Relaxed crystal structures

Ga(SeH)Se (Cc), relaxed in r2SCAN:
{"group": "Cc", "cell": {"a": 8.017, "b": 8.279, "c": 6.799, "beta": 128.26}, "sites": [["Ga", "4a", 0, 0.8658, 0], ["Se", "4a", 0.871, 0.8783, 0.2543], ["Se", "4a", 0.3743, 0.128, 0.7559], ["H", "4a", 0.6587, 0.951, 0.0542]]}

In(SeH)Se (Cc), relaxed in r2SCAN:
{"group": "Cc", "cell": {"a": 8.236, "b": 8.507, "c": 7.21, "beta": 127.07}, "sites": [["In", "4a", 0, 0.8665, 0], ["Se", "4a", 0.8504, 0.87, 0.2456], ["Se", "4a", 0.3859, 0.1162, 0.7584], ["H", "4a", 0.6568, 0.9512, 0.0593]]}

Y(SeH)Se (Pmn21), relaxed in r2SCAN:
{"group": "Pmn2_1", "cell": {"a": 4.232, "b": 6.314, "c": 7.075}, "sites": [["Y", "2a", 0, 0.7182, 0], ["Se", "2a", 0, 1.0106, 0.3301], ["Se", "2a", 0, 0.5126, 0.6523], ["H", "2a", 0, 0.8273, 0.4651]]}

NaSiSe2 (C2/m), relaxed in r2SCAN:
{"group": "C2/m", "cell": {"a": 12.223, "b": 8.33, "c": 4.483, "beta": 100.78}, "sites": [["Na", "4f", 0.25, 0.25, 0.5], ["Si", "4i", 0.0599, 0, 0.8262], ["Se", "4i", 0.2405, 0, 1.0051], ["Se", "4h", 0, 0.2143, 0.5]]}

LiGeSe2 (C2/m), relaxed in r2SCAN:
{"group": "C2/m", "cell": {"a": 11.694, "b": 7.867, "c": 4.445, "beta": 101.68}, "sites": [["Li", "4f", 0.25, 0.25, 0.5], ["Ge", "4i", 0.0692, 0, 0.836], ["Se", "4i", 0.2633, 0, 0.0547], ["Se", "4h", 0, 0.2368, 0.5]]}

LiSiSe2 (P-1), relaxed in r2SCANh:
{"group": "P-1", "cell": {"a": 6.806, "b": 8.576, "c": 10.496, "alpha": 73.68, "beta": 76.34, "gamma": 69.41}, "sites": [["Li", "1a", 0, 0, 0], ["Li", "1f", 0.5, 0, 0.5], ["Li", "2i", 0.009, 0.3519, 0.6885], ["Li", "2i", 0.47, 0.3164, 0.1749], ["Si", "2i", 0.0373, 0.032, 0.2953], ["Si", "2i", 0.049, 0.7458, 0.5986], ["Si", "2i", 0.0651, 0.6143, 0.9463], ["Se", "2i", 0.2246, 0.3249, 0.4198], ["Se", "2i", 0.2304, 0.1469, 0.0989], ["Se", "2i", 0.2376, 0.0146, 0.7477], ["Se", "2i", 0.255, 0.6593, 0.0689], ["Se", "2i", 0.2628, 0.5352, 0.7456], ["Se", "2i", 0.2809, 0.7927, 0.3999]]}

LiSiSe2 (P-1), relaxed in r2SCAN:
{"group": "P-1", "cell": {"a": 6.802, "b": 8.584, "c": 10.5, "alpha": 73.83, "beta": 76.44, "gamma": 69.51}, "sites": [["Li", "1a", 0, 0, 0], ["Li", "1f", 0.5, 0, 0.5], ["Li", "2i", 0.0115, 0.352, 0.6872], ["Li", "2i", 0.4698, 0.317, 0.1751], ["Si", "2i", 0.0371, 0.032, 0.2952], ["Si", "2i", 0.0489, 0.7463, 0.598], ["Si", "2i", 0.0652, 0.6143, 0.9465], ["Se", "2i", 0.2251, 0.3247, 0.4207], ["Se", "2i", 0.2309, 0.1469, 0.0988], ["Se", "2i", 0.2387, 0.0142, 0.7482], ["Se", "2i", 0.2554, 0.6592, 0.0695], ["Se", "2i", 0.2632, 0.5355, 0.7451], ["Se", "2i", 0.2815, 0.7924, 0.3992]]}

LiSiSe2 (P-1), relaxed in r2SCAN:
{"group": "P-1", "cell": {"a": 7.724, "b": 7.92, "c": 7.986, "alpha": 91.83, "beta": 115.6, "gamma": 116.51}, "sites": [["Li", "1d", 0.5, 0, 0], ["Li", "1e", 0.5, 0.5, 0], ["Li", "1f", 0.5, 0, 0.5], ["Li", "1h", 0.5, 0.5, 0.5], ["Si", "2i", 0.1237, 0.0571, 0.1649], ["Si", "2i", 0.119, 0.1649, 0.5678], ["Se", "2i", 0.4802, 0.2157, 0.245], ["Se", "2i", 0.4789, 0.266, 0.7423], ["Se", "2i", 0.0349, 0.2625, 0.2847], ["Se", "2i", 0.0281, 0.7639, 0.2613]]}

LiSiSe2 (P-1), relaxed in r2SCAN:
{"group": "P-1", "cell": {"a": 6.82, "b": 7.915, "c": 7.994, "alpha": 89.72, "beta": 86.19, "gamma": 121.71}, "sites": [["Li", "2i", 0.5322, 0.0078, 0.2654], ["Li", "2i", 0.5307, 0.5235, 0.2246], ["Si", "2i", 0.1273, 0.0605, 0.1047], ["Si", "2i", 0.1272, 0.1667, 0.5031], ["Se", "2i", 0.4958, 0.2357, 0.0085], ["Se", "2i", 0.4954, 0.2592, 0.5018], ["Se", "2i", 0.0357, 0.2641, 0.26], ["Se", "2i", 0.0225, 0.7631, 0.2572]]}

LiSiSe2 (P-1), relaxed in r2SCANh:
{"group": "P-1", "cell": {"a": 6.814, "b": 7.899, "c": 7.974, "alpha": 89.72, "beta": 86.24, "gamma": 121.67}, "sites": [["Li", "2i", 0.5324, 0.008, 0.2656], ["Li", "2i", 0.5284, 0.5229, 0.2246], ["Si", "2i", 0.1273, 0.0603, 0.105], ["Si", "2i", 0.1268, 0.1668, 0.5033], ["Se", "2i", 0.4954, 0.2358, 0.0093], ["Se", "2i", 0.4946, 0.2589, 0.5025], ["Se", "2i", 0.0351, 0.2637, 0.26], ["Se", "2i", 0.0226, 0.7632, 0.2571]]}

In(SeH)Se (Pna21), relaxed in r2SCANh:
{"group": "Pna2_1", "cell": {"a": 6.991, "b": 8.427, "c": 6.845}, "sites": [["In", "4a", 0.0825, 0.1365, 0], ["Se", "4a", 0.0949, 0.1314, 0.3931], ["Se", "4a", 0.0789, 0.6159, 0.3704], ["H", "4a", 0.2837, 0.0506, 0.3923]]}

LiSiSe2 (P-1), relaxed in r2SCAN:
{"group": "P-1", "cell": {"a": 6.846, "b": 7.874, "c": 12.318, "alpha": 90, "beta": 84.76, "gamma": 122.1}, "sites": [["Li", "1d", 0.5, 0, 0], ["Li", "1e", 0.5, 0.5, 0], ["Li", "2i", 0.5325, 0.0083, 0.3471], ["Li", "2i", 0.5381, 0.5197, 0.3187], ["Si", "2i", 0.1381, 0.0669, 0.2435], ["Si", "2i", 0.8811, 0.9418, 0.1126], ["Si", "2i", 0.1285, 0.1679, 0.5027], ["Se", "2i", -0.0134, 0.2222, -0.0002], ["Se", "2i", 0.5078, 0.2387, 0.1751], ["Se", "2i", 0.5075, 0.7501, 0.1656], ["Se", "2i", 0.0479, 0.2719, 0.3456], ["Se", "2i", 0.0286, 0.7645, 0.3414], ["Se", "2i", 0.4957, 0.2587, 0.501]]}

LiSiSe2 (P-1), relaxed in r2SCANh:
{"group": "P-1", "cell": {"a": 6.846, "b": 7.864, "c": 12.297, "alpha": 90.06, "beta": 84.86, "gamma": 122.09}, "sites": [["Li", "1d", 0.5, 0, 0], ["Li", "1e", 0.5, 0.5, 0], ["Li", "2i", 0.5325, 0.0111, 0.3477], ["Li", "2i", 0.5365, 0.5209, 0.3183], ["Si", "2i", 0.1376, 0.0662, 0.2439], ["Si", "2i", 0.8813, 0.9415, 0.1123], ["Si", "2i", 0.1286, 0.1679, 0.503], ["Se", "2i", -0.0135, 0.2218, 0.0003], ["Se", "2i", 0.5066, 0.2377, 0.1762], ["Se", "2i", 0.5081, 0.75, 0.1643], ["Se", "2i", 0.0485, 0.2717, 0.3459], ["Se", "2i", 0.0279, 0.7643, 0.3414], ["Se", "2i", 0.4948, 0.258, 0.5021]]}

LiSiSe2 (P2/m), relaxed in r2SCAN:
{"group": "P2/m", "cell": {"a": 6.757, "b": 3.642, "c": 8.216, "beta": 117.99}, "sites": [["Li", "1e", 0.5, 0.5, 0], ["Li", "1h", 0.5, 0.5, 0.5], ["Si", "2m", 0.1171, 0, 0.1574], ["Se", "2m", 0.4798, 0, 0.2433], ["Se", "2n", 0.0038, 0.5, 0.2753]]}

LiSiSe2 (P-1), relaxed in r2SCAN:
{"group": "P-1", "cell": {"a": 4.682, "b": 6.877, "c": 6.823, "alpha": 73.49, "beta": 72.1, "gamma": 81.8}, "sites": [["Li", "2i", 0.6343, 0.5624, 0.6732], ["Si", "2i", 0.2125, 0.0968, 0.9373], ["Se", "2i", 0.1424, 0.4049, 0.737], ["Se", "2i", 0.3707, 0.0803, 0.2341]]}
